Relaxed structures from a DFT study of Co(CO)3(NO) adsorbed on Ru(0001), with a full layer of H in fcc hollows

They can include metastable forms and reference structures, such as a clean host or a free molecule. Learned potentials proposed many of the starting structures, and made any amorphous part.

A slab (C3CoH16NO4Ru64), relaxed in r2SCAN+rVV10 with the first 32 atoms held:
89
Lattice="10.788 0 0 -5.394 9.3427 0 0 0 28" pbc="T T F"
Ru 0 1.557 5
Ru 2.697 1.557 5
Ru 5.394 1.557 5
Ru 8.091 1.557 5
Ru -1.349 3.893 5
Ru 1.349 3.893 5
Ru 4.045 3.893 5
Ru 6.743 3.893 5
Ru -2.697 6.229 5
Ru 0 6.229 5
Ru 2.697 6.229 5
Ru 5.394 6.229 5
Ru -4.045 8.564 5
Ru -1.349 8.564 5
Ru 1.349 8.564 5
Ru 4.045 8.564 5
Ru 1.349 0.779 7.126
Ru 4.045 0.779 7.126
Ru 6.743 0.779 7.126
Ru 9.44 0.779 7.126
Ru 0 3.114 7.126
Ru 2.697 3.114 7.126
Ru 5.394 3.114 7.126
Ru 8.091 3.114 7.126
Ru -1.349 5.45 7.126
Ru 1.349 5.45 7.126
Ru 4.045 5.45 7.126
Ru 6.743 5.45 7.126
Ru -2.697 7.786 7.126
Ru 0 7.786 7.126
Ru 2.697 7.786 7.126
Ru 5.394 7.786 7.126
Ru 0.005 1.555 9.232
Ru 2.702 1.554 9.232
Ru 5.399 1.554 9.233
Ru 8.096 1.554 9.233
Ru -1.344 3.89 9.232
Ru 1.353 3.89 9.232
Ru 4.051 3.891 9.233
Ru 6.748 3.89 9.232
Ru -2.692 6.226 9.231
Ru 0.005 6.226 9.232
Ru 2.702 6.225 9.233
Ru 5.398 6.226 9.233
Ru -4.04 8.562 9.233
Ru -1.343 8.562 9.231
Ru 1.353 8.562 9.231
Ru 4.051 8.561 9.232
Ru 1.356 0.774 11.338
Ru 4.053 0.774 11.338
Ru 6.75 0.775 11.337
Ru 9.448 0.774 11.338
Ru 0.007 3.11 11.338
Ru 2.704 3.109 11.338
Ru 5.402 3.11 11.334
Ru 8.098 3.11 11.338
Ru -1.341 5.446 11.337
Ru 1.356 5.445 11.334
Ru 4.053 5.446 11.341
Ru 6.751 5.446 11.338
Ru -2.688 7.782 11.337
Ru 0.007 7.782 11.337
Ru 2.704 7.782 11.339
Ru 5.401 7.783 11.334
H 0.011 -0.001 12.372
H -1.338 2.33 12.373
H 1.36 2.333 12.375
H 4.049 2.328 12.369
H 6.758 2.326 12.371
H -2.69 4.666 12.375
H 0.002 4.662 12.368
H 2.709 4.656 12.369
H 5.412 4.675 12.368
H -4.03 6.995 12.367
H -1.335 7 12.375
H 1.361 7.011 12.367
H 4.046 7.004 12.368
H -2.689 9.335 12.374
H 0.009 9.339 12.375
H 2.709 9.334 12.375
O 1.235 5.576 14.841
O 5.407 3.059 14.973
O 5.638 7.677 14.976
C 4.822 4.001 15.244
N 2.335 5.525 15.177
C 4.963 6.796 15.245
Co 3.885 5.449 15.702
C 4.057 5.441 17.474
O 4.144 5.437 18.611

A slab (C3CoH16NO4Ru64), relaxed in r2SCAN+rVV10 with the first 32 atoms held:
89
Lattice="10.788 0 0 -5.394 9.3427 0 0 0 28" pbc="T T F"
Ru 0 1.557 5
Ru 2.697 1.557 5
Ru 5.394 1.557 5
Ru 8.091 1.557 5
Ru -1.349 3.893 5
Ru 1.349 3.893 5
Ru 4.045 3.893 5
Ru 6.743 3.893 5
Ru -2.697 6.229 5
Ru 0 6.229 5
Ru 2.697 6.229 5
Ru 5.394 6.229 5
Ru -4.045 8.564 5
Ru -1.349 8.564 5
Ru 1.349 8.564 5
Ru 4.045 8.564 5
Ru 1.349 0.779 7.126
Ru 4.045 0.779 7.126
Ru 6.743 0.779 7.126
Ru 9.44 0.779 7.126
Ru 0 3.114 7.126
Ru 2.697 3.114 7.126
Ru 5.394 3.114 7.126
Ru 8.091 3.114 7.126
Ru -1.349 5.45 7.126
Ru 1.349 5.45 7.126
Ru 4.045 5.45 7.126
Ru 6.743 5.45 7.126
Ru -2.697 7.786 7.126
Ru 0 7.786 7.126
Ru 2.697 7.786 7.126
Ru 5.394 7.786 7.126
Ru 0.005 1.555 9.233
Ru 2.702 1.555 9.231
Ru 5.399 1.555 9.23
Ru 8.096 1.554 9.233
Ru -1.343 3.89 9.231
Ru 1.354 3.89 9.233
Ru 4.051 3.89 9.231
Ru 6.747 3.89 9.233
Ru -2.692 6.226 9.232
Ru 0.005 6.226 9.231
Ru 2.702 6.226 9.233
Ru 5.399 6.226 9.233
Ru -4.04 8.562 9.232
Ru -1.343 8.562 9.233
Ru 1.353 8.562 9.232
Ru 4.051 8.562 9.234
Ru 1.356 0.774 11.334
Ru 4.053 0.774 11.337
Ru 6.751 0.774 11.334
Ru 9.447 0.775 11.339
Ru 0.007 3.11 11.338
Ru 2.705 3.11 11.338
Ru 5.402 3.11 11.338
Ru 8.099 3.11 11.338
Ru -1.341 5.446 11.336
Ru 1.355 5.447 11.338
Ru 4.053 5.447 11.334
Ru 6.75 5.447 11.338
Ru -2.69 7.781 11.338
Ru 0.008 7.781 11.338
Ru 2.704 7.782 11.338
Ru 5.402 7.782 11.338
H -1.339 2.33 12.376
H 1.359 2.339 12.368
H 4.055 2.329 12.372
H 6.753 2.339 12.367
H -2.686 4.666 12.373
H 0.01 4.666 12.373
H 2.696 4.66 12.365
H 5.413 4.66 12.368
H -4.037 7.002 12.376
H -1.338 7.001 12.373
H 1.359 7.002 12.376
H 4.056 7.01 12.37
H -5.387 9.335 12.373
H -2.678 9.334 12.368
H 0.001 9.334 12.368
H 2.71 9.335 12.373
O 4.018 5.258 14.807
O 1.724 0.954 14.963
O 6.367 0.992 14.968
N 4.021 4.156 15.141
C 2.636 1.586 15.228
C 5.444 1.611 15.231
Co 4.031 2.608 15.677
C 4.029 2.474 17.452
O 4.028 2.427 18.591

A slab (C3CoH16NO4Ru64), relaxed in r2SCAN+rVV10 with the first 32 atoms held:
89
Lattice="10.788 0 0 -5.394 9.3427 0 0 0 28" pbc="T T F"
Ru 0 1.557 5
Ru 2.697 1.557 5
Ru 5.394 1.557 5
Ru 8.091 1.557 5
Ru -1.349 3.893 5
Ru 1.349 3.893 5
Ru 4.045 3.893 5
Ru 6.743 3.893 5
Ru -2.697 6.229 5
Ru 0 6.229 5
Ru 2.697 6.229 5
Ru 5.394 6.229 5
Ru -4.045 8.564 5
Ru -1.349 8.564 5
Ru 1.349 8.564 5
Ru 4.045 8.564 5
Ru 1.349 0.779 7.126
Ru 4.045 0.779 7.126
Ru 6.743 0.779 7.126
Ru 9.44 0.779 7.126
Ru 0 3.114 7.126
Ru 2.697 3.114 7.126
Ru 5.394 3.114 7.126
Ru 8.091 3.114 7.126
Ru -1.349 5.45 7.126
Ru 1.349 5.45 7.126
Ru 4.045 5.45 7.126
Ru 6.743 5.45 7.126
Ru -2.697 7.786 7.126
Ru 0 7.786 7.126
Ru 2.697 7.786 7.126
Ru 5.394 7.786 7.126
Ru 0.005 1.555 9.232
Ru 2.702 1.554 9.233
Ru 5.398 1.555 9.233
Ru 8.096 1.555 9.231
Ru -1.344 3.89 9.231
Ru 1.353 3.891 9.231
Ru 4.051 3.89 9.232
Ru 6.748 3.89 9.233
Ru -2.692 6.226 9.232
Ru 0.005 6.226 9.233
Ru 2.702 6.226 9.232
Ru 5.399 6.226 9.232
Ru -4.041 8.562 9.232
Ru -1.343 8.562 9.233
Ru 1.353 8.562 9.232
Ru 4.05 8.562 9.232
Ru 1.356 0.773 11.333
Ru 4.052 0.774 11.341
Ru 6.751 0.775 11.338
Ru 9.446 0.775 11.337
Ru 0.006 3.112 11.336
Ru 2.704 3.112 11.338
Ru 5.402 3.111 11.334
Ru 8.099 3.11 11.337
Ru -1.341 5.446 11.338
Ru 1.356 5.446 11.338
Ru 4.053 5.445 11.337
Ru 6.75 5.446 11.337
Ru -2.69 7.782 11.339
Ru 0.008 7.781 11.334
Ru 2.703 7.781 11.338
Ru 5.401 7.782 11.337
H 5.41 0.005 12.367
H -1.335 2.329 12.375
H 1.361 2.339 12.364
H 4.045 2.333 12.365
H 6.757 2.326 12.371
H -2.689 4.664 12.374
H 0.009 4.668 12.374
H 2.709 4.663 12.376
H 5.404 4.673 12.37
H -4.034 7.004 12.375
H -1.346 6.999 12.369
H 1.363 6.998 12.373
H 4.056 7.001 12.373
H -2.687 9.33 12.372
H 2.704 9.338 12.375
H 5.397 9.334 12.368
O 1.023 1.075 14.853
O 5.427 3.191 14.976
O -0.202 7.914 14.985
N 2.124 1.034 15.187
C 4.752 2.312 15.25
C -0.784 8.858 15.255
Co 3.675 0.966 15.711
C 3.842 0.965 17.483
O 3.924 0.967 18.621

A slab (C3CoH16NO4Ru64), relaxed in r2SCAN+rVV10 with the first 32 atoms held:
89
Lattice="10.788 0 0 -5.394 9.3427 0 0 0 28" pbc="T T F"
Ru 0 1.557 5
Ru 2.697 1.557 5
Ru 5.394 1.557 5
Ru 8.091 1.557 5
Ru -1.349 3.893 5
Ru 1.349 3.893 5
Ru 4.045 3.893 5
Ru 6.743 3.893 5
Ru -2.697 6.229 5
Ru 0 6.229 5
Ru 2.697 6.229 5
Ru 5.394 6.229 5
Ru -4.045 8.564 5
Ru -1.349 8.564 5
Ru 1.349 8.564 5
Ru 4.045 8.564 5
Ru 1.349 0.779 7.126
Ru 4.045 0.779 7.126
Ru 6.743 0.779 7.126
Ru 9.44 0.779 7.126
Ru 0 3.114 7.126
Ru 2.697 3.114 7.126
Ru 5.394 3.114 7.126
Ru 8.091 3.114 7.126
Ru -1.349 5.45 7.126
Ru 1.349 5.45 7.126
Ru 4.045 5.45 7.126
Ru 6.743 5.45 7.126
Ru -2.697 7.786 7.126
Ru 0 7.786 7.126
Ru 2.697 7.786 7.126
Ru 5.394 7.786 7.126
Ru 0.005 1.554 9.233
Ru 2.702 1.554 9.234
Ru 5.399 1.554 9.233
Ru 8.096 1.555 9.233
Ru -1.344 3.89 9.231
Ru 1.353 3.89 9.232
Ru 4.05 3.89 9.232
Ru 6.747 3.89 9.231
Ru -2.692 6.225 9.231
Ru 0.005 6.226 9.233
Ru 2.702 6.226 9.232
Ru 5.399 6.226 9.233
Ru -4.041 8.562 9.233
Ru -1.344 8.561 9.232
Ru 1.353 8.562 9.232
Ru 4.05 8.561 9.231
Ru 1.356 0.774 11.339
Ru 4.052 0.773 11.338
Ru 6.749 0.773 11.338
Ru 9.447 0.773 11.338
Ru 0.008 3.11 11.334
Ru 2.703 3.11 11.338
Ru 5.401 3.11 11.333
Ru 8.098 3.11 11.338
Ru -1.341 5.445 11.338
Ru 1.356 5.445 11.338
Ru 4.052 5.445 11.338
Ru 6.75 5.445 11.338
Ru -2.689 7.782 11.334
Ru 0.007 7.782 11.338
Ru 2.705 7.782 11.337
Ru 5.401 7.782 11.337
H 1.361 2.329 12.374
H 4.047 2.325 12.366
H 6.76 2.326 12.369
H 9.443 2.325 12.365
H -2.684 4.668 12.372
H 0.008 4.673 12.371
H 2.708 4.665 12.376
H 5.404 4.674 12.369
H -1.334 6.995 12.371
H 1.359 7.001 12.372
H 4.055 7.001 12.374
H 6.744 6.998 12.364
H -5.384 9.337 12.376
H -2.687 9.339 12.374
H 0.009 9.339 12.376
H 2.707 9.337 12.374
O 5.358 3.076 14.828
O -0.553 3.244 14.995
O -2.876 7.237 14.996
N 6.309 3.631 15.166
C -1.561 3.712 15.257
C -2.967 6.13 15.257
Co 7.646 4.41 15.704
C 7.767 4.481 17.478
O 7.819 4.512 18.617

A slab (C3CoH16NO4Ru64), relaxed in r2SCAN+rVV10 with the first 32 atoms held:
89
Lattice="10.788 0 0 -5.394 9.3427 0 0 0 28" pbc="T T F"
Ru 0 1.557 5
Ru 2.697 1.557 5
Ru 5.394 1.557 5
Ru 8.091 1.557 5
Ru -1.349 3.893 5
Ru 1.349 3.893 5
Ru 4.045 3.893 5
Ru 6.743 3.893 5
Ru -2.697 6.229 5
Ru 0 6.229 5
Ru 2.697 6.229 5
Ru 5.394 6.229 5
Ru -4.045 8.564 5
Ru -1.349 8.564 5
Ru 1.349 8.564 5
Ru 4.045 8.564 5
Ru 1.349 0.779 7.126
Ru 4.045 0.779 7.126
Ru 6.743 0.779 7.126
Ru 9.44 0.779 7.126
Ru 0 3.114 7.126
Ru 2.697 3.114 7.126
Ru 5.394 3.114 7.126
Ru 8.091 3.114 7.126
Ru -1.349 5.45 7.126
Ru 1.349 5.45 7.126
Ru 4.045 5.45 7.126
Ru 6.743 5.45 7.126
Ru -2.697 7.786 7.126
Ru 0 7.786 7.126
Ru 2.697 7.786 7.126
Ru 5.394 7.786 7.126
Ru 0.005 1.557 9.24
Ru 2.696 1.557 9.22
Ru 5.403 1.556 9.229
Ru 8.092 1.554 9.23
Ru -1.344 3.903 9.237
Ru 1.344 3.9 9.224
Ru 4.05 3.886 9.226
Ru 6.747 3.896 9.215
Ru -2.678 6.211 9.243
Ru -0.003 6.211 9.24
Ru 2.693 6.225 9.221
Ru 5.397 6.227 9.209
Ru -4.043 8.558 9.235
Ru -1.344 8.556 9.226
Ru 1.354 8.564 9.223
Ru 4.048 8.553 9.241
Ru 1.373 0.753 11.324
Ru 4.043 0.783 11.332
Ru 6.697 0.781 11.317
Ru 9.45 0.782 11.341
Ru 2.715 3.1 11.315
Ru 5.402 3.1 11.322
Ru 4.057 5.431 11.311
Ru 6.713 5.449 11.311
Ru 1.376 5.453 11.306
Ru -2.694 7.81 11.31
Ru 0.004 7.805 11.314
Ru 5.435 7.759 11.322
Ru -0.021 3.103 11.415
Ru 8.141 3.081 11.386
Ru 2.703 7.768 11.479
Ru -1.373 5.47 11.724
H 7.885 4.605 12.342
H -5.296 9.241 12.335
H 2.592 9.273 12.324
H 2.706 0.021 12.378
H 5.387 0.009 12.377
H 1.348 2.3 12.358
H 4.046 2.329 12.367
H 6.758 2.315 12.363
H 0.193 4.619 12.416
H 2.746 4.655 12.35
H 5.386 4.672 12.361
H 1.34 7.015 12.368
H 4.066 6.998 12.359
H 6.741 6.996 12.365
H -1.314 7.146 12.367
N -1.375 2.68 12.937
H 2.772 7.819 13.07
O 9.388 1.445 13.362
C -1.67 5.552 13.747
Co -0.492 4.03 13.894
C 0.874 4.927 14.604
O -2.245 6.155 14.563
O 1.737 5.45 15.136
C -1.005 3.385 15.438
O -1.344 2.972 16.444

A slab (C3CoH16NO4Ru64), relaxed in r2SCAN+rVV10 with the first 32 atoms held:
89
Lattice="10.788 0 0 -5.394 9.3427 0 0 0 28" pbc="T T F"
Ru 0 1.557 5
Ru 2.697 1.557 5
Ru 5.394 1.557 5
Ru 8.091 1.557 5
Ru -1.349 3.893 5
Ru 1.349 3.893 5
Ru 4.045 3.893 5
Ru 6.743 3.893 5
Ru -2.697 6.229 5
Ru 0 6.229 5
Ru 2.697 6.229 5
Ru 5.394 6.229 5
Ru -4.045 8.564 5
Ru -1.349 8.564 5
Ru 1.349 8.564 5
Ru 4.045 8.564 5
Ru 1.349 0.779 7.126
Ru 4.045 0.779 7.126
Ru 6.743 0.779 7.126
Ru 9.44 0.779 7.126
Ru 0 3.114 7.126
Ru 2.697 3.114 7.126
Ru 5.394 3.114 7.126
Ru 8.091 3.114 7.126
Ru -1.349 5.45 7.126
Ru 1.349 5.45 7.126
Ru 4.045 5.45 7.126
Ru 6.743 5.45 7.126
Ru -2.697 7.786 7.126
Ru 0 7.786 7.126
Ru 2.697 7.786 7.126
Ru 5.394 7.786 7.126
Ru -0.003 1.554 9.224
Ru 2.7 1.555 9.24
Ru 5.395 1.557 9.224
Ru 8.1 1.558 9.242
Ru 1.356 3.894 9.222
Ru 6.748 3.885 9.23
Ru -2.692 6.222 9.216
Ru -0.001 6.224 9.23
Ru 2.705 6.223 9.228
Ru 5.394 6.233 9.243
Ru -4.044 8.549 9.227
Ru -1.343 8.562 9.227
Ru 1.353 8.565 9.225
Ru 4.059 8.566 9.237
Ru -1.347 3.885 9.25
Ru 4.045 3.887 9.256
Ru 1.367 0.793 11.321
Ru 4.084 0.77 11.323
Ru 6.735 0.783 11.329
Ru 5.412 3.103 11.333
Ru 8.079 3.123 11.34
Ru 6.759 5.442 11.329
Ru -1.351 5.456 11.334
Ru 1.363 5.482 11.328
Ru 4.048 5.457 11.341
Ru -2.675 7.751 11.323
Ru 0.002 7.791 11.331
Ru 2.697 7.768 11.32
Ru 5.393 7.77 11.349
Ru 9.465 0.763 11.381
Ru 0.071 3.105 11.362
Ru 2.643 3.123 11.378
H 8.061 0.02 12.317
H 4.038 2.324 12.349
H 9.429 2.352 12.314
H -0.011 4.744 12.332
H -2.608 9.252 12.287
H 5.407 0.001 12.384
H 6.765 2.316 12.393
H -2.679 4.66 12.39
H 2.72 4.742 12.366
H 5.395 4.665 12.361
H -4.02 7.003 12.371
H -1.339 7.009 12.381
H 1.349 7.01 12.374
H 4.044 6.974 12.373
H 5.045 9.131 12.557
O 1.291 2.817 13.104
N 1.357 1.422 13.308
H 2.245 1.285 13.792
Co -0.135 0.512 14.104
C 3.824 8.962 14.611
C -0.746 2.022 14.826
C -4.433 8.697 14.905
O 2.913 8.392 14.991
O -1.128 2.965 15.339
O -3.765 7.98 15.491

A slab (C3CoH16NO4Ru64), relaxed in rev-vdW-DF2 with the first 32 atoms held:
89
Lattice="10.8452 0 0 -5.4226 9.3922 0 0 0 28.1484" pbc="T T F"
Ru 0 1.565 5.027
Ru 2.711 1.565 5.027
Ru 5.423 1.565 5.027
Ru 8.134 1.565 5.027
Ru -1.356 3.914 5.027
Ru 1.356 3.914 5.027
Ru 4.066 3.914 5.027
Ru 6.779 3.914 5.027
Ru -2.711 6.262 5.027
Ru 0 6.262 5.027
Ru 2.711 6.262 5.027
Ru 5.423 6.262 5.027
Ru -4.066 8.609 5.027
Ru -1.356 8.609 5.027
Ru 1.356 8.609 5.027
Ru 4.066 8.609 5.027
Ru 1.356 0.783 7.164
Ru 4.066 0.783 7.164
Ru 6.779 0.783 7.164
Ru 9.49 0.783 7.164
Ru 0 3.131 7.164
Ru 2.711 3.131 7.164
Ru 5.423 3.131 7.164
Ru 8.134 3.131 7.164
Ru -1.356 5.479 7.164
Ru 1.356 5.479 7.164
Ru 4.066 5.479 7.164
Ru 6.779 5.479 7.164
Ru -2.711 7.827 7.164
Ru 0 7.827 7.164
Ru 2.711 7.827 7.164
Ru 5.423 7.827 7.164
Ru 0.005 1.563 9.281
Ru 2.716 1.562 9.28
Ru 5.428 1.562 9.281
Ru 8.139 1.562 9.281
Ru -1.351 3.911 9.281
Ru 1.361 3.911 9.28
Ru 4.072 3.911 9.281
Ru 6.784 3.91 9.28
Ru -2.706 6.259 9.28
Ru 0.005 6.259 9.281
Ru 2.716 6.259 9.281
Ru 5.427 6.259 9.28
Ru -4.062 8.607 9.281
Ru -1.35 8.607 9.28
Ru 1.361 8.607 9.28
Ru 4.072 8.607 9.28
Ru 1.363 0.779 11.396
Ru 4.074 0.778 11.396
Ru 6.785 0.779 11.396
Ru 9.497 0.778 11.396
Ru 0.007 3.127 11.396
Ru 2.718 3.126 11.396
Ru 5.43 3.127 11.392
Ru 8.14 3.127 11.396
Ru -1.349 5.475 11.396
Ru 1.362 5.474 11.393
Ru 4.074 5.475 11.398
Ru 6.786 5.475 11.396
Ru -2.704 7.823 11.395
Ru 0.006 7.824 11.396
Ru 2.718 7.824 11.397
Ru 5.429 7.824 11.393
H -1.346 2.343 12.441
H 1.366 2.345 12.443
H 4.072 2.342 12.438
H 6.79 2.341 12.439
H -2.705 4.692 12.443
H 0.005 4.689 12.438
H 2.723 4.685 12.437
H 5.437 4.697 12.437
H -4.054 7.035 12.435
H -1.345 7.038 12.442
H 1.366 7.044 12.437
H 4.07 7.04 12.439
H -5.412 9.389 12.441
H -2.703 9.386 12.442
H 0.009 9.388 12.442
H 2.721 9.385 12.443
O 1.325 5.632 15.017
O 5.481 3.025 15.141
O 5.8 7.649 15.145
C 4.91 3.98 15.429
N 2.428 5.557 15.369
C 5.102 6.781 15.431
Co 3.99 5.45 15.9
C 4.182 5.435 17.684
O 4.281 5.427 18.828

A slab (C3CoH16NO4Ru64), relaxed in vdW-DF2 with the first 32 atoms held:
89
Lattice="11.1785 0 0 -5.5893 9.6809 0 0 0 29.0136" pbc="T T F"
Ru 0 1.613 5.181
Ru 2.795 1.613 5.181
Ru 5.589 1.613 5.181
Ru 8.384 1.613 5.181
Ru -1.398 4.034 5.181
Ru 1.398 4.034 5.181
Ru 4.191 4.034 5.181
Ru 6.987 4.034 5.181
Ru -2.795 6.455 5.181
Ru 0 6.455 5.181
Ru 2.795 6.455 5.181
Ru 5.589 6.455 5.181
Ru -4.191 8.874 5.181
Ru -1.398 8.874 5.181
Ru 1.398 8.874 5.181
Ru 4.191 8.874 5.181
Ru 1.398 0.807 7.384
Ru 4.191 0.807 7.384
Ru 6.987 0.807 7.384
Ru 9.782 0.807 7.384
Ru 0 3.227 7.384
Ru 2.795 3.227 7.384
Ru 5.589 3.227 7.384
Ru 8.384 3.227 7.384
Ru -1.398 5.647 7.384
Ru 1.398 5.647 7.384
Ru 4.191 5.647 7.384
Ru 6.987 5.647 7.384
Ru -2.795 8.068 7.384
Ru 0 8.068 7.384
Ru 2.795 8.068 7.384
Ru 5.589 8.068 7.384
Ru 0.006 1.611 9.566
Ru 2.8 1.61 9.566
Ru 5.595 1.61 9.567
Ru 8.39 1.61 9.567
Ru -1.392 4.031 9.566
Ru 1.403 4.03 9.566
Ru 4.197 4.031 9.566
Ru 6.993 4.031 9.565
Ru -2.789 6.451 9.565
Ru 0.005 6.451 9.566
Ru 2.8 6.451 9.566
Ru 5.595 6.451 9.565
Ru -4.186 8.871 9.567
Ru -1.392 8.871 9.566
Ru 1.403 8.871 9.565
Ru 4.197 8.871 9.565
Ru 1.404 0.803 11.748
Ru 4.198 0.803 11.748
Ru 6.993 0.803 11.747
Ru 9.788 0.802 11.748
Ru 0.007 3.224 11.748
Ru 2.801 3.223 11.748
Ru 5.597 3.223 11.742
Ru 8.39 3.223 11.747
Ru -1.391 5.644 11.747
Ru 1.403 5.643 11.743
Ru 4.198 5.644 11.747
Ru 6.994 5.644 11.747
Ru -2.787 8.064 11.747
Ru 0.006 8.065 11.747
Ru 2.801 8.065 11.748
Ru 5.596 8.065 11.742
H 0.007 -0.001 12.769
H -1.391 2.417 12.769
H 1.405 2.42 12.771
H 4.194 2.417 12.767
H 6.996 2.415 12.767
H -2.792 4.838 12.771
H 0.002 4.835 12.767
H 2.805 4.831 12.766
H 5.599 4.844 12.765
H -4.183 7.253 12.765
H -1.389 7.257 12.771
H 1.406 7.264 12.765
H 4.191 7.257 12.766
H -2.789 9.676 12.77
H 0.006 9.679 12.77
H 2.802 9.675 12.771
O 1.408 5.8 15.409
O 5.604 3.191 15.538
O 5.859 7.934 15.538
N 2.513 5.738 15.79
C 5.049 4.147 15.854
C 5.205 7.044 15.855
Co 4.098 5.651 16.352
C 4.267 5.641 18.19
O 4.325 5.639 19.338

A slab (C3CoH16NO4Ru64), relaxed in rev-vdW-DF2 with the first 32 atoms held:
89
Lattice="10.8452 0 0 -5.4226 9.3922 0 0 0 28.1484" pbc="T T F"
Ru 0 1.565 5.027
Ru 2.711 1.565 5.027
Ru 5.423 1.565 5.027
Ru 8.134 1.565 5.027
Ru -1.356 3.914 5.027
Ru 1.356 3.914 5.027
Ru 4.066 3.914 5.027
Ru 6.779 3.914 5.027
Ru -2.711 6.262 5.027
Ru 0 6.262 5.027
Ru 2.711 6.262 5.027
Ru 5.423 6.262 5.027
Ru -4.066 8.609 5.027
Ru -1.356 8.609 5.027
Ru 1.356 8.609 5.027
Ru 4.066 8.609 5.027
Ru 1.356 0.783 7.164
Ru 4.066 0.783 7.164
Ru 6.779 0.783 7.164
Ru 9.49 0.783 7.164
Ru 0 3.131 7.164
Ru 2.711 3.131 7.164
Ru 5.423 3.131 7.164
Ru 8.134 3.131 7.164
Ru -1.356 5.479 7.164
Ru 1.356 5.479 7.164
Ru 4.066 5.479 7.164
Ru 6.779 5.479 7.164
Ru -2.711 7.827 7.164
Ru 0 7.827 7.164
Ru 2.711 7.827 7.164
Ru 5.423 7.827 7.164
Ru -0.003 1.563 9.273
Ru 2.714 1.563 9.289
Ru 5.424 1.566 9.272
Ru 8.144 1.566 9.291
Ru -1.353 3.906 9.299
Ru 1.363 3.914 9.271
Ru 4.066 3.907 9.305
Ru 6.784 3.906 9.279
Ru -2.707 6.255 9.266
Ru 0 6.257 9.278
Ru 2.719 6.256 9.276
Ru 5.424 6.266 9.289
Ru -4.064 8.595 9.275
Ru -1.35 8.607 9.275
Ru 1.361 8.61 9.273
Ru 4.08 8.612 9.284
Ru 1.371 0.796 11.377
Ru 4.103 0.776 11.382
Ru 6.771 0.787 11.388
Ru 9.517 0.767 11.442
Ru 0.067 3.123 11.417
Ru 2.661 3.141 11.431
Ru 5.439 3.121 11.394
Ru 8.123 3.139 11.399
Ru -1.357 5.485 11.393
Ru 1.368 5.509 11.387
Ru 4.069 5.485 11.399
Ru 6.793 5.471 11.388
Ru -2.692 7.796 11.381
Ru 0.002 7.832 11.391
Ru 2.71 7.81 11.378
Ru 5.424 7.816 11.408
H 5.435 0 12.45
H 8.101 0.019 12.386
H 4.062 2.336 12.418
H 9.477 2.361 12.39
H 5.422 4.69 12.43
H -0.01 4.774 12.405
H 2.732 4.77 12.436
H -4.044 7.044 12.44
H -1.347 7.047 12.447
H 1.357 7.049 12.441
H 4.065 7.011 12.438
H -2.622 9.305 12.361
H 6.8 2.329 12.459
H -2.693 4.687 12.456
H 5.03 9.146 12.647
O 1.293 2.835 13.168
N 1.351 1.428 13.372
H 2.244 1.288 13.865
Co -0.156 0.537 14.19
C 3.816 9.051 14.704
C -0.751 2.057 14.927
C -4.492 8.76 15.01
O 2.895 8.489 15.101
O -1.132 2.998 15.464
O -3.843 8.031 15.618

A slab (C3CoH16NO4Ru64), relaxed in vdW-DF2 with the first 32 atoms held:
89
Lattice="11.1785 0 0 -5.5893 9.6809 0 0 0 29.0136" pbc="T T F"
Ru 0 1.613 5.181
Ru 2.795 1.613 5.181
Ru 5.589 1.613 5.181
Ru 8.384 1.613 5.181
Ru -1.398 4.034 5.181
Ru 1.398 4.034 5.181
Ru 4.191 4.034 5.181
Ru 6.987 4.034 5.181
Ru -2.795 6.455 5.181
Ru 0 6.455 5.181
Ru 2.795 6.455 5.181
Ru 5.589 6.455 5.181
Ru -4.191 8.874 5.181
Ru -1.398 8.874 5.181
Ru 1.398 8.874 5.181
Ru 4.191 8.874 5.181
Ru 1.398 0.807 7.384
Ru 4.191 0.807 7.384
Ru 6.987 0.807 7.384
Ru 9.782 0.807 7.384
Ru 0 3.227 7.384
Ru 2.795 3.227 7.384
Ru 5.589 3.227 7.384
Ru 8.384 3.227 7.384
Ru -1.398 5.647 7.384
Ru 1.398 5.647 7.384
Ru 4.191 5.647 7.384
Ru 6.987 5.647 7.384
Ru -2.795 8.068 7.384
Ru 0 8.068 7.384
Ru 2.795 8.068 7.384
Ru 5.589 8.068 7.384
Ru -2.789 6.448 9.548
Ru -0.003 1.611 9.552
Ru 2.8 1.612 9.572
Ru 5.592 1.614 9.554
Ru 8.395 1.615 9.576
Ru -1.393 4.024 9.588
Ru 1.406 4.035 9.555
Ru 4.189 4.027 9.595
Ru 6.994 4.027 9.563
Ru 0 6.449 9.564
Ru 2.804 6.447 9.561
Ru 5.591 6.461 9.581
Ru -4.189 8.857 9.562
Ru -1.389 8.871 9.559
Ru 1.402 8.875 9.558
Ru 4.208 8.877 9.568
Ru 1.414 0.822 11.714
Ru 4.242 0.799 11.727
Ru 6.974 0.815 11.739
Ru 5.611 3.214 11.743
Ru 8.363 3.239 11.748
Ru 7.006 5.64 11.739
Ru -1.405 5.658 11.744
Ru 1.413 5.68 11.736
Ru -2.771 8.025 11.731
Ru 2.792 8.046 11.723
Ru 0 8.073 11.744
Ru 9.82 0.779 11.789
Ru 0.078 3.212 11.77
Ru 2.74 3.243 11.788
Ru 4.194 5.655 11.752
Ru 5.582 8.071 11.771
H 8.352 0.027 12.705
H 4.18 2.419 12.739
H 9.766 2.435 12.696
H -0.018 4.903 12.717
H -2.707 9.598 12.662
H 7.006 2.4 12.796
H -2.775 4.831 12.79
H 5.588 4.836 12.753
H 2.818 4.905 12.767
H 4.19 7.225 12.771
H -4.181 7.267 12.766
H -1.387 7.266 12.785
H 1.394 7.267 12.771
H 0.012 9.68 12.787
H 5.144 9.472 13.053
O 1.311 2.881 13.579
N 1.374 1.443 13.784
H 2.266 1.318 14.269
Co -0.143 0.527 14.688
C 3.963 9.299 15.229
C -0.746 2.107 15.411
C -4.574 9.012 15.48
O 3.033 8.734 15.597
O -1.109 3.069 15.923
O -3.89 8.291 16.059
